Relaxed structures from a DFT study of SiH3(NiPr2) adsorbed on bare TiN(100)

They can include metastable forms and reference structures, such as a clean host or a free molecule. Learned potentials proposed many of the starting structures, and made any amorphous part.

A slab (C6H17N53SiTi52), relaxed in r2SCAN+rVV10 with the first 52 atoms held:
129
Lattice="10.77 0 0 0 10.77 0 0 0 27" pbc="T T F"
N 0 0 5
Ti 2.071 0.414 5
N 4.142 0.828 5
Ti 6.213 1.243 5
N 8.285 1.657 5
Ti 10.356 2.071 5
N 1.657 2.485 5
Ti 3.728 2.9 5
N 5.799 3.314 5
Ti 7.87 3.728 5
N 9.941 4.142 5
Ti 1.243 4.557 5
N 3.314 4.971 5
Ti 5.385 5.385 5
N 7.456 5.799 5
Ti 9.527 6.213 5
N 0.828 6.628 5
Ti 2.9 7.042 5
N 4.971 7.456 5
Ti 7.042 7.87 5
N 9.113 8.285 5
Ti 0.414 8.699 5
N 2.485 9.113 5
Ti 4.557 9.527 5
N 6.628 9.941 5
Ti 8.699 10.356 5
Ti 0 0 7.112
N 2.071 0.414 7.112
Ti 4.142 0.828 7.112
N 6.213 1.243 7.112
Ti 8.285 1.657 7.112
N 10.356 2.071 7.112
Ti 1.657 2.485 7.112
N 3.728 2.9 7.112
Ti 5.799 3.314 7.112
N 7.87 3.728 7.112
Ti 9.941 4.142 7.112
N 1.243 4.557 7.112
Ti 3.314 4.971 7.112
N 5.385 5.385 7.112
Ti 7.456 5.799 7.112
N 9.527 6.213 7.112
Ti 0.828 6.628 7.112
N 2.9 7.042 7.112
Ti 4.971 7.456 7.112
N 7.042 7.87 7.112
Ti 9.113 8.285 7.112
N 0.414 8.699 7.112
Ti 2.485 9.113 7.112
N 4.557 9.527 7.112
Ti 6.628 9.941 7.112
N 8.699 10.356 7.112
N 0.002 0 9.241
Ti 2.066 0.393 9.236
N 4.14 0.826 9.236
Ti 6.213 1.25 9.212
N 8.284 1.655 9.233
Ti 10.356 2.06 9.226
N 1.658 2.486 9.234
Ti 3.735 2.896 9.213
N 5.799 3.314 9.234
Ti 7.863 3.732 9.213
N 9.94 4.143 9.236
Ti 1.243 4.567 9.226
N 3.314 4.973 9.236
Ti 5.386 5.378 9.214
N 7.459 5.802 9.238
Ti 9.532 6.236 9.235
N 0.827 6.628 9.238
Ti 2.884 7.055 9.233
N 4.972 7.456 9.238
Ti 7.056 7.87 9.225
N 9.116 8.287 9.243
N 2.484 9.109 9.238
Ti 4.542 9.527 9.223
N 6.626 9.941 9.234
Ti 8.715 10.343 9.23
Ti 0.415 8.7 9.251
Ti 4.143 0.839 11.225
Ti 8.266 1.654 11.222
Ti 1.667 2.51 11.227
Ti 5.8 3.314 11.227
Ti 9.931 4.121 11.224
Ti 3.329 4.973 11.224
Ti 7.461 5.79 11.23
Ti 4.994 7.449 11.227
Ti 6.604 9.948 11.222
Ti 10.753 0.114 11.262
Ti 0.838 6.515 11.258
Ti 9.023 8.285 11.296
Ti 2.581 9.11 11.292
N 8.691 10.369 11.339
N 2.073 0.429 11.355
N 6.213 1.25 11.378
N 10.343 2.087 11.389
N 3.738 2.898 11.379
N 7.861 3.73 11.378
N 1.25 4.542 11.395
N 5.387 5.377 11.377
N 9.526 6.201 11.367
N 2.909 7.023 11.358
N 7.033 7.866 11.402
N 0.415 8.709 11.381
N 4.567 9.533 11.398
Si 0.445 8.653 13.14
H 9.62 8.39 13.194
H 2.058 8.877 13.158
H 0.693 7.18 13.518
H 0.649 1.964 13.715
H 2.182 10.751 13.722
H 8.172 10.171 13.827
H 8.859 1.021 14.016
N 0.253 10.119 14.111
C 1.458 0.118 14.524
C 8.641 0.082 14.537
C 1.187 1.619 14.605
H 2.135 2.16 14.677
C 9.919 10.254 15.11
H 7.933 0.294 15.342
H 9.154 8.215 15.258
H 0.589 1.902 15.475
H 2.353 9.305 15.697
H 10.286 0.203 15.845
C 2.093 10.36 15.807
C 9.631 8.968 15.886
H 3.008 0.144 16.029
H 10.552 8.546 16.292
H 8.958 9.182 16.721
H 1.431 10.463 16.67

A slab (C6H17N53SiTi52), relaxed in r2SCAN+rVV10 with the first 52 atoms held:
129
Lattice="10.77 0 0 0 10.77 0 0 0 27" pbc="T T F"
N 0 0 5
Ti 2.071 0.414 5
N 4.142 0.828 5
Ti 6.213 1.243 5
N 8.285 1.657 5
Ti 10.356 2.071 5
N 1.657 2.485 5
Ti 3.728 2.9 5
N 5.799 3.314 5
Ti 7.87 3.728 5
N 9.941 4.142 5
Ti 1.243 4.557 5
N 3.314 4.971 5
Ti 5.385 5.385 5
N 7.456 5.799 5
Ti 9.527 6.213 5
N 0.828 6.628 5
Ti 2.9 7.042 5
N 4.971 7.456 5
Ti 7.042 7.87 5
N 9.113 8.285 5
Ti 0.414 8.699 5
N 2.485 9.113 5
Ti 4.557 9.527 5
N 6.628 9.941 5
Ti 8.699 10.356 5
Ti 0 0 7.112
N 2.071 0.414 7.112
Ti 4.142 0.828 7.112
N 6.213 1.243 7.112
Ti 8.285 1.657 7.112
N 10.356 2.071 7.112
Ti 1.657 2.485 7.112
N 3.728 2.9 7.112
Ti 5.799 3.314 7.112
N 7.87 3.728 7.112
Ti 9.941 4.142 7.112
N 1.243 4.557 7.112
Ti 3.314 4.971 7.112
N 5.385 5.385 7.112
Ti 7.456 5.799 7.112
N 9.527 6.213 7.112
Ti 0.828 6.628 7.112
N 2.9 7.042 7.112
Ti 4.971 7.456 7.112
N 7.042 7.87 7.112
Ti 9.113 8.285 7.112
N 0.414 8.699 7.112
Ti 2.485 9.113 7.112
N 4.557 9.527 7.112
Ti 6.628 9.941 7.112
N 8.699 10.356 7.112
Ti 2.074 0.414 9.218
N 4.145 0.827 9.241
Ti 6.219 1.229 9.228
N 8.286 1.653 9.243
Ti 10.355 2.067 9.218
N 1.657 2.485 9.237
Ti 3.729 2.901 9.218
N 5.8 3.313 9.238
Ti 7.87 3.728 9.217
N 9.94 4.145 9.239
Ti 1.241 4.558 9.219
N 3.314 4.972 9.238
Ti 5.386 5.393 9.226
N 7.455 5.803 9.239
Ti 9.52 6.228 9.232
N 0.826 6.629 9.241
Ti 2.9 7.043 9.22
N 4.973 7.457 9.24
N 9.112 8.283 9.22
Ti 0.398 8.698 9.228
N 2.486 9.113 9.238
Ti 4.575 9.524 9.231
N 6.628 9.941 9.224
N 10.768 10.768 9.242
Ti 7.051 7.884 9.251
Ti 8.687 10.338 9.255
Ti 0.01 0.006 11.233
Ti 4.138 0.832 11.229
Ti 8.287 1.668 11.234
Ti 1.656 2.488 11.227
Ti 5.798 3.31 11.226
Ti 9.943 4.145 11.227
Ti 3.314 4.968 11.227
Ti 7.456 5.788 11.234
Ti 0.833 6.627 11.23
Ti 4.963 7.453 11.246
Ti 2.483 9.113 11.224
Ti 9.116 8.285 11.273
Ti 6.628 9.941 11.275
N 2.073 0.417 11.382
N 6.21 1.255 11.377
N 10.36 2.076 11.382
N 3.727 2.9 11.382
N 7.871 3.726 11.379
N 1.243 4.556 11.383
N 5.381 5.378 11.382
N 9.531 6.201 11.381
N 2.895 7.04 11.38
N 7.031 7.849 11.363
N 0.429 8.703 11.372
N 4.544 9.529 11.367
N 8.712 10.378 11.391
H 9.144 8.39 13.233
H 6.668 9.836 13.256
H 6.874 5.4 13.718
H 4.766 8.505 13.66
Si 7.926 9.133 13.767
H 4.972 6.743 13.891
H 8.924 6.705 14.352
C 4.821 7.699 14.401
H 8.587 10.275 14.467
C 7.305 5.385 14.724
H 7.974 4.524 14.791
N 7.28 7.883 14.752
H 3.852 7.658 14.906
C 8.065 6.673 15.033
H 6.479 5.218 15.421
C 5.959 7.972 15.39
H 5.759 10.137 15.384
C 5.757 9.309 16.099
H 5.925 7.194 16.159
C 8.609 6.66 16.462
H 9.223 5.774 16.635
H 9.218 7.547 16.646
H 4.796 9.328 16.617
H 6.551 9.484 16.826
H 7.796 6.647 17.192

A slab (C6H17N53SiTi52), relaxed in rev-vdW-DF2 with the first 52 atoms held:
129
Lattice="10.7851 0 0 0 10.7851 0 0 0 27.0378" pbc="T T F"
N 0 0 5.007
Ti 2.074 0.415 5.007
N 4.148 0.829 5.007
Ti 6.222 1.245 5.007
N 8.297 1.659 5.007
Ti 10.37 2.074 5.007
N 1.659 2.489 5.007
Ti 3.733 2.904 5.007
N 5.807 3.319 5.007
Ti 7.881 3.733 5.007
N 9.955 4.148 5.007
Ti 1.245 4.563 5.007
N 3.319 4.978 5.007
Ti 5.393 5.393 5.007
N 7.466 5.807 5.007
Ti 9.54 6.222 5.007
N 0.829 6.637 5.007
Ti 2.904 7.052 5.007
N 4.978 7.466 5.007
Ti 7.052 7.881 5.007
N 9.126 8.297 5.007
Ti 0.415 8.711 5.007
N 2.489 9.126 5.007
Ti 4.563 9.54 5.007
N 6.637 9.955 5.007
Ti 8.711 10.37 5.007
Ti 0 0 7.122
N 2.074 0.415 7.122
Ti 4.148 0.829 7.122
N 6.222 1.245 7.122
Ti 8.297 1.659 7.122
N 10.37 2.074 7.122
Ti 1.659 2.489 7.122
N 3.733 2.904 7.122
Ti 5.807 3.319 7.122
N 7.881 3.733 7.122
Ti 9.955 4.148 7.122
N 1.245 4.563 7.122
Ti 3.319 4.978 7.122
N 5.393 5.393 7.122
Ti 7.466 5.807 7.122
N 9.54 6.222 7.122
Ti 0.829 6.637 7.122
N 2.904 7.052 7.122
Ti 4.978 7.466 7.122
N 7.052 7.881 7.122
Ti 9.126 8.297 7.122
N 0.415 8.711 7.122
Ti 2.489 9.126 7.122
N 4.563 9.54 7.122
Ti 6.637 9.955 7.122
N 8.711 10.37 7.122
Ti 2.07 0.394 9.246
N 4.146 0.827 9.25
Ti 6.221 1.25 9.222
N 8.296 1.657 9.246
Ti 10.371 2.065 9.234
N 1.661 2.489 9.247
Ti 3.739 2.901 9.222
N 5.807 3.319 9.248
Ti 7.875 3.736 9.222
N 9.954 4.149 9.25
Ti 1.244 4.573 9.234
N 3.318 4.98 9.249
Ti 5.393 5.387 9.223
Ti 9.546 6.244 9.245
N 0.828 6.636 9.249
Ti 2.888 7.065 9.243
Ti 7.066 7.881 9.234
N 2.487 9.122 9.249
Ti 4.549 9.539 9.233
N 6.635 9.955 9.248
Ti 8.725 10.357 9.241
N 0.002 0.001 9.253
N 7.469 5.81 9.252
N 4.979 7.466 9.252
N 9.128 8.299 9.253
Ti 0.416 8.711 9.263
Ti 4.149 0.841 11.241
Ti 8.277 1.658 11.236
Ti 1.67 2.511 11.239
Ti 5.808 3.319 11.243
Ti 9.944 4.128 11.239
Ti 3.334 4.979 11.239
Ti 7.47 5.798 11.245
Ti 4.999 7.459 11.243
Ti 6.615 9.962 11.237
Ti 10.767 0.109 11.269
Ti 0.841 6.527 11.272
Ti 9.038 8.294 11.307
Ti 2.58 9.126 11.305
N 2.075 0.428 11.378
N 6.222 1.251 11.392
N 10.359 2.089 11.405
N 3.741 2.902 11.394
N 7.872 3.735 11.392
N 1.252 4.547 11.407
N 5.394 5.385 11.391
N 9.539 6.21 11.382
N 2.912 7.033 11.373
N 7.042 7.877 11.415
N 0.414 8.721 11.393
N 4.574 9.546 11.412
N 8.703 10.383 11.36
H 9.63 8.371 13.208
Si 0.447 8.64 13.167
H 2.065 8.88 13.176
H 0.706 7.144 13.495
H 0.626 1.923 13.814
H 2.17 10.739 13.794
H 8.18 10.129 13.886
H 8.871 0.967 14.137
N 0.25 10.065 14.202
C 8.646 0.006 14.628
C 1.448 0.067 14.613
C 1.148 1.566 14.717
H 2.091 2.126 14.825
C 9.92 10.169 15.198
H 9.153 8.114 15.269
H 7.922 0.194 15.436
H 0.518 1.821 15.584
H 2.391 9.258 15.753
C 9.622 8.854 15.932
C 2.111 10.314 15.885
H 10.284 0.082 15.968
H 3.025 0.1 16.107
H 10.544 8.417 16.343
H 8.931 9.042 16.768
H 1.452 10.391 16.764

A slab (C6H17N53SiTi52), relaxed in vdW-DF2 with the first 52 atoms held:
129
Lattice="11.0371 0 0 0 11.0371 0 0 0 27.6696" pbc="T T F"
N 0 0 5.124
Ti 2.122 0.424 5.124
N 4.245 0.849 5.124
Ti 6.367 1.274 5.124
N 8.491 1.698 5.124
Ti 10.613 2.122 5.124
N 1.698 2.547 5.124
Ti 3.821 2.972 5.124
N 5.943 3.396 5.124
Ti 8.065 3.821 5.124
N 10.188 4.245 5.124
Ti 1.274 4.67 5.124
N 3.396 5.094 5.124
Ti 5.519 5.519 5.124
N 7.641 5.943 5.124
Ti 9.763 6.367 5.124
N 0.849 6.792 5.124
Ti 2.972 7.217 5.124
N 5.094 7.641 5.124
Ti 7.217 8.065 5.124
N 9.339 8.491 5.124
Ti 0.424 8.915 5.124
N 2.547 9.339 5.124
Ti 4.67 9.763 5.124
N 6.792 10.188 5.124
Ti 8.915 10.613 5.124
Ti 0 0 7.288
N 2.122 0.424 7.288
Ti 4.245 0.849 7.288
N 6.367 1.274 7.288
Ti 8.491 1.698 7.288
N 10.613 2.122 7.288
Ti 1.698 2.547 7.288
N 3.821 2.972 7.288
Ti 5.943 3.396 7.288
N 8.065 3.821 7.288
Ti 10.188 4.245 7.288
N 1.274 4.67 7.288
Ti 3.396 5.094 7.288
N 5.519 5.519 7.288
Ti 7.641 5.943 7.288
N 9.763 6.367 7.288
Ti 0.849 6.792 7.288
N 2.972 7.217 7.288
Ti 5.094 7.641 7.288
N 7.217 8.065 7.288
Ti 9.339 8.491 7.288
N 0.424 8.915 7.288
Ti 2.547 9.339 7.288
N 4.67 9.763 7.288
Ti 6.792 10.188 7.288
N 8.915 10.613 7.288
Ti 6.365 1.281 9.435
Ti 10.612 2.113 9.446
Ti 3.829 2.968 9.434
Ti 8.057 3.825 9.435
Ti 1.273 4.683 9.449
Ti 5.52 5.512 9.436
Ti 7.234 8.066 9.449
Ti 4.653 9.762 9.448
N 0.002 0.001 9.475
Ti 2.12 0.395 9.469
N 4.243 0.846 9.476
N 8.489 1.696 9.471
N 1.7 2.548 9.472
N 5.943 3.397 9.472
N 10.186 4.245 9.475
N 3.397 5.097 9.474
N 7.644 5.946 9.478
Ti 9.771 6.397 9.468
N 0.847 6.792 9.477
Ti 2.95 7.237 9.467
N 5.097 7.641 9.478
N 9.342 8.493 9.484
Ti 0.425 8.915 9.5
N 2.545 9.335 9.482
N 6.789 10.188 9.475
Ti 8.931 10.592 9.464
Ti 11.022 0.135 11.524
Ti 4.241 0.87 11.51
Ti 8.461 1.694 11.502
Ti 1.716 2.583 11.503
Ti 5.943 3.397 11.511
Ti 10.169 4.212 11.506
Ti 3.424 5.099 11.505
Ti 7.647 5.925 11.513
Ti 0.858 6.652 11.544
Ti 5.128 7.627 11.51
Ti 6.759 10.201 11.506
N 2.123 0.445 11.636
N 6.366 1.281 11.647
N 3.83 2.971 11.647
N 8.056 3.821 11.646
N 5.521 5.51 11.646
N 9.761 6.348 11.632
N 2.984 7.194 11.626
Ti 9.23 8.491 11.592
Ti 2.661 9.333 11.592
N 8.903 10.631 11.621
N 10.602 2.137 11.664
N 1.282 4.653 11.665
N 7.21 8.061 11.676
N 0.42 8.938 11.688
N 4.678 9.769 11.673
H 9.896 8.539 13.489
Si 0.456 8.815 13.477
H 2.066 9.081 13.461
H 0.723 7.331 13.78
H 2.153 10.926 14.25
H 0.573 1.818 14.348
H 8.407 10.227 14.317
N 0.254 10.151 14.637
H 9.089 0.785 14.654
C 8.868 10.843 15.088
C 1.44 10.979 15.069
C 1.085 1.438 15.237
H 2.002 2.016 15.38
H 9.408 8.117 15.596
C 10.153 10.189 15.64
H 8.145 10.984 15.898
H 0.442 1.628 16.101
H 2.458 9.38 16.15
C 9.854 8.821 16.299
C 2.146 10.413 16.323
H 10.499 10.836 16.447
H 3.037 11.004 16.552
H 10.768 8.377 16.701
H 9.152 8.958 17.127
H 1.5 10.434 17.205
